Relaxed structures: P42/mnm MgF2(110) on Fm-3m K2PdCl6(111)

4 cells of MgF2(110) on 2 of K2PdCl6(111), with [1-10] along [10-1]; the film is strained by +4.9% and −2.7% in the plane and +0.6% along its normal. The learned potential PET-MAD placed the film on the substrate, for up to three pairs of terminations. DFT then relaxed up to 6 Å on each side of the interface, with the rest of the substrate held and the rest of the film rigid, and the same atoms of each slab alone.

The interface (48 Cl, 96 F, 16 K, 48 Mg and 8 Pd atoms), relaxed in r2SCAN+rVV10:
216
Lattice="6.8025 0 0 0 11.7823 0 0 0 53.76" pbc="T T F"
Cl 1.654 0.953 6.571
Cl 5.155 0.95 6.573
Cl 3.404 3.986 6.569
Cl 1.754 6.841 6.573
Cl 5.055 6.844 6.571
Cl 0.003 9.877 6.569
K 0.006 3.923 6.776
K 3.407 9.814 6.776
Pd 3.408 5.889 7.896
Pd 0.006 11.78 7.896
Cl 0.003 1.878 9.266
K 3.406 1.963 9.349
Cl 1.779 4.946 9.263
Cl 5.037 4.949 9.267
Cl 3.404 7.77 9.266
K 0.005 7.855 9.349
Cl 1.635 10.84 9.267
Cl 5.18 10.837 9.263
K 0 0 12.131
K 3.401 5.891 12.131
Cl 3.401 0.068 12.179
Cl 1.76 2.912 12.179
Cl 5.043 2.912 12.179
Cl 0 5.959 12.179
Cl 1.642 8.803 12.179
Cl 5.161 8.803 12.179
Pd 3.401 1.964 13.52
Pd 0 7.855 13.52
Cl 1.76 1.016 14.86
Cl 5.043 1.016 14.86
K 0 3.927 14.908
Cl 3.401 3.859 14.86
Cl 1.642 6.907 14.86
Cl 5.161 6.907 14.86
Cl 0 9.75 14.86
K 3.401 9.819 14.908
Cl 0 2.032 17.733
K 3.401 1.964 17.685
Cl 1.642 4.875 17.733
Cl 5.161 4.875 17.733
K 0 7.855 17.685
Cl 3.401 7.923 17.733
Cl 1.76 10.766 17.733
Cl 5.043 10.766 17.733
Pd 0 3.927 19.074
Pd 3.401 9.819 19.074
Cl 1.642 2.98 20.414
Cl 5.161 2.98 20.414
Cl 0 5.823 20.414
Cl 1.76 8.871 20.414
Cl 5.043 8.871 20.414
Cl 3.401 11.714 20.414
K 0 0 20.462
K 3.401 5.891 20.462
Cl 1.131 1.084 23.145
K 0.181 4.079 23.215
Cl 2.337 7.002 23.151
K 3.261 9.992 23.215
Cl 3.814 4.126 23.568
Cl 6.432 10.006 23.592
Cl 4.672 0.97 23.674
Cl 5.605 6.853 23.677
Pd 6.57 0.209 24.798
Pd 3.699 6.102 24.793
Cl 1.766 5.227 25.718
Cl 1.694 11.113 25.728
Cl 6.659 2.239 25.947
Cl 3.631 8.125 25.954
K 3.014 2.21 26.18
K 0.471 8.095 26.187
Cl 5.041 5.284 26.582
Cl 5.224 11.198 26.596
F 1.833 3.519 28.244
F 1.673 9.411 28.245
F 1.85 0.67 28.268
F 1.658 6.562 28.267
F 3.918 2.079 29.313
F 6.388 7.97 29.307
F 6.462 2.085 29.441
Mg 1.744 5.036 29.378
F 6.439 5.01 29.418
F 3.845 7.976 29.446
Mg 1.759 10.927 29.382
F 3.867 10.9 29.426
Mg 5.187 0.585 29.484
Mg 1.729 2.093 29.482
F 3.833 5.008 29.506
Mg 5.119 6.476 29.489
Mg 1.777 7.984 29.482
F 6.474 10.899 29.502
Mg 5.159 3.554 29.574
Mg 5.148 9.446 29.574
F 1.768 0.603 30.806
F 1.74 3.572 30.802
F 1.735 6.494 30.805
F 1.762 9.461 30.803
F 5.141 0.611 31.468
F 5.154 3.543 31.503
F 5.172 6.502 31.469
F 5.16 9.433 31.503
Mg 1.758 0.604 32.767
F 0.404 2.076 32.783
F 3.104 2.082 32.784
Mg 5.156 2.072 32.797
Mg 1.752 3.555 32.767
F 0.399 5.024 32.797
F 3.107 5.027 32.789
Mg 5.154 5.028 32.791
Mg 1.752 6.495 32.766
F 0.405 7.973 32.786
F 3.105 7.967 32.782
Mg 5.156 7.963 32.798
Mg 1.757 9.446 32.768
F 0.403 10.918 32.79
F 3.11 10.915 32.795
Mg 5.158 10.919 32.79
F 5.156 0.605 34.081
F 5.156 3.55 34.081
F 5.156 6.496 34.081
F 5.156 9.441 34.081
F 1.755 0.605 34.76
F 1.755 3.55 34.76
F 1.755 6.496 34.76
F 1.755 9.442 34.76
Mg 5.157 0.607 36.052
Mg 1.755 2.078 36.052
F 3.813 2.083 36.054
F 6.502 2.076 36.053
Mg 5.157 3.553 36.052
Mg 1.755 5.023 36.052
F 3.813 5.029 36.054
F 6.502 5.021 36.053
Mg 5.157 6.498 36.052
Mg 1.755 7.969 36.052
F 3.813 7.974 36.054
F 6.502 7.967 36.053
Mg 5.157 9.444 36.052
Mg 1.755 10.915 36.052
F 3.813 10.92 36.054
F 6.502 10.912 36.053
F 1.755 0.605 37.343
F 1.755 3.55 37.343
F 1.755 6.496 37.343
F 1.755 9.441 37.343
F 5.156 0.605 38.022
F 5.156 3.55 38.022
F 5.156 6.496 38.022
F 5.156 9.442 38.022
Mg 1.756 0.607 39.314
F 0.411 2.083 39.316
F 3.101 2.076 39.315
Mg 5.156 2.078 39.314
Mg 1.756 3.553 39.314
F 0.411 5.029 39.316
F 3.101 5.021 39.315
Mg 5.156 5.023 39.314
Mg 1.756 6.498 39.314
F 0.411 7.974 39.316
F 3.101 7.967 39.315
Mg 5.156 7.969 39.314
Mg 1.756 9.444 39.314
F 0.411 10.92 39.316
F 3.101 10.912 39.315
Mg 5.156 10.915 39.314
F 5.156 0.605 40.606
F 5.156 3.55 40.606
F 5.156 6.496 40.606
F 5.156 9.441 40.606
F 1.755 0.605 41.284
F 1.755 3.55 41.284
F 1.755 6.496 41.284
F 1.755 9.442 41.284
Mg 5.157 0.606 42.626
Mg 1.755 2.078 42.552
F 3.806 2.078 42.594
F 6.51 2.078 42.593
Mg 5.157 3.551 42.626
Mg 1.755 5.023 42.552
F 3.806 5.023 42.594
F 6.51 5.023 42.593
Mg 5.157 6.497 42.626
Mg 1.755 7.969 42.552
F 3.806 7.969 42.594
F 6.51 7.969 42.593
Mg 5.157 9.442 42.626
Mg 1.755 10.914 42.552
F 3.806 10.914 42.594
F 6.51 10.914 42.593
F 1.753 0.604 43.857
F 1.753 3.55 43.857
F 1.753 6.495 43.857
F 1.753 9.441 43.857
F 5.158 0.606 44.607
F 5.158 3.551 44.607
F 5.158 6.497 44.607
F 5.158 9.442 44.607
Mg 1.757 0.606 45.775
Mg 1.757 3.551 45.775
Mg 1.757 6.497 45.775
Mg 1.757 9.442 45.775
F 0.485 2.077 45.978
F 3.03 2.078 45.984
Mg 5.159 2.079 46.008
F 0.485 5.022 45.978
F 3.03 5.024 45.984
Mg 5.159 5.024 46.008
F 0.485 7.968 45.978
F 3.03 7.969 45.984
Mg 5.159 7.97 46.008
F 0.485 10.914 45.978
F 3.03 10.915 45.984
Mg 5.159 10.916 46.008
F 5.154 0.606 47.182
F 5.154 3.551 47.182
F 5.154 6.497 47.182
F 5.154 9.442 47.182

The strained slab of P42/mnm MgF2(110) alone (96 F and 48 Mg atoms), relaxed in r2SCAN+rVV10:
144
Lattice="6.8025 0 0 0 11.7823 0 0 0 32" pbc="T T F"
F 1.757 0.6 6.508
F 1.757 3.545 6.508
F 1.757 6.491 6.508
F 1.757 9.437 6.508
Mg 1.758 2.072 7.666
F 3.887 2.072 7.71
F 6.431 2.072 7.711
Mg 1.758 5.018 7.666
F 3.887 5.018 7.71
F 6.431 5.018 7.711
Mg 1.758 7.964 7.666
F 3.887 7.963 7.71
F 6.431 7.963 7.711
Mg 1.758 10.909 7.666
F 3.887 10.909 7.71
F 6.431 10.909 7.711
Mg 5.159 0.599 7.903
Mg 5.159 3.545 7.903
Mg 5.159 6.49 7.903
Mg 5.159 9.436 7.903
F 1.758 0.6 9.08
F 1.758 3.545 9.08
F 1.758 6.491 9.08
F 1.758 9.436 9.08
F 5.158 0.599 9.826
F 5.158 3.545 9.826
F 5.158 6.49 9.826
F 5.158 9.436 9.826
Mg 1.757 0.599 11.056
F 0.404 2.072 11.092
F 3.11 2.072 11.093
Mg 5.158 2.072 11.128
Mg 1.757 3.545 11.056
F 0.404 5.018 11.092
F 3.11 5.018 11.093
Mg 5.158 5.018 11.128
Mg 1.757 6.49 11.056
F 0.404 7.963 11.092
F 3.11 7.963 11.093
Mg 5.158 7.963 11.128
Mg 1.757 9.436 11.056
F 0.404 10.909 11.092
F 3.11 10.909 11.093
Mg 5.158 10.909 11.128
F 5.158 0.599 12.397
F 5.158 3.545 12.397
F 5.158 6.49 12.397
F 5.158 9.436 12.397
F 1.757 0.6 13.076
F 1.757 3.545 13.076
F 1.757 6.491 13.076
F 1.757 9.436 13.076
Mg 5.159 0.602 14.368
Mg 1.757 2.073 14.368
F 3.815 2.078 14.37
F 6.504 2.07 14.369
Mg 5.159 3.548 14.368
Mg 1.757 5.018 14.368
F 3.815 5.023 14.37
F 6.504 5.016 14.369
Mg 5.159 6.493 14.368
Mg 1.757 7.964 14.368
F 3.815 7.969 14.37
F 6.504 7.962 14.369
Mg 5.159 9.439 14.368
Mg 1.757 10.909 14.368
F 3.815 10.914 14.37
F 6.504 10.907 14.369
F 1.757 0.599 15.66
F 1.757 3.545 15.66
F 1.757 6.49 15.66
F 1.757 9.436 15.66
F 5.159 0.6 16.338
F 5.159 3.545 16.338
F 5.159 6.491 16.338
F 5.159 9.436 16.338
Mg 1.758 0.602 17.63
F 0.414 2.078 17.633
F 3.103 2.07 17.631
Mg 5.158 2.073 17.631
Mg 1.758 3.548 17.63
F 0.414 5.023 17.633
F 3.103 5.016 17.631
Mg 5.158 5.018 17.631
Mg 1.758 6.493 17.63
F 0.414 7.969 17.633
F 3.103 7.962 17.631
Mg 5.158 7.964 17.631
Mg 1.758 9.439 17.63
F 0.414 10.914 17.633
F 3.103 10.907 17.631
Mg 5.158 10.909 17.631
F 5.158 0.599 18.922
F 5.158 3.545 18.922
F 5.158 6.49 18.922
F 5.158 9.436 18.922
F 1.757 0.6 19.601
F 1.757 3.545 19.601
F 1.757 6.491 19.601
F 1.757 9.436 19.601
Mg 5.16 0.6 20.942
Mg 1.757 2.072 20.868
F 3.808 2.072 20.91
F 6.512 2.072 20.909
Mg 5.16 3.546 20.942
Mg 1.757 5.018 20.868
F 3.808 5.018 20.91
F 6.512 5.018 20.909
Mg 5.16 6.491 20.942
Mg 1.757 7.963 20.868
F 3.808 7.963 20.91
F 6.512 7.963 20.909
Mg 5.16 9.437 20.942
Mg 1.757 10.909 20.868
F 3.808 10.909 20.91
F 6.512 10.909 20.909
F 1.755 0.599 22.173
F 1.755 3.544 22.173
F 1.755 6.49 22.173
F 1.755 9.435 22.173
F 5.16 0.6 22.923
F 5.16 3.546 22.923
F 5.16 6.491 22.923
F 5.16 9.437 22.923
Mg 1.759 0.6 24.092
Mg 1.759 3.546 24.092
Mg 1.759 6.491 24.092
Mg 1.759 9.437 24.092
F 0.487 2.072 24.294
F 3.033 2.073 24.3
Mg 5.161 2.074 24.325
F 0.487 5.017 24.294
F 3.033 5.018 24.3
Mg 5.161 5.019 24.325
F 0.487 7.963 24.294
F 3.033 7.964 24.3
Mg 5.161 7.965 24.325
F 0.487 10.908 24.294
F 3.033 10.909 24.3
Mg 5.161 10.91 24.325
F 5.157 0.6 25.498
F 5.157 3.546 25.498
F 5.157 6.491 25.498
F 5.157 9.437 25.498
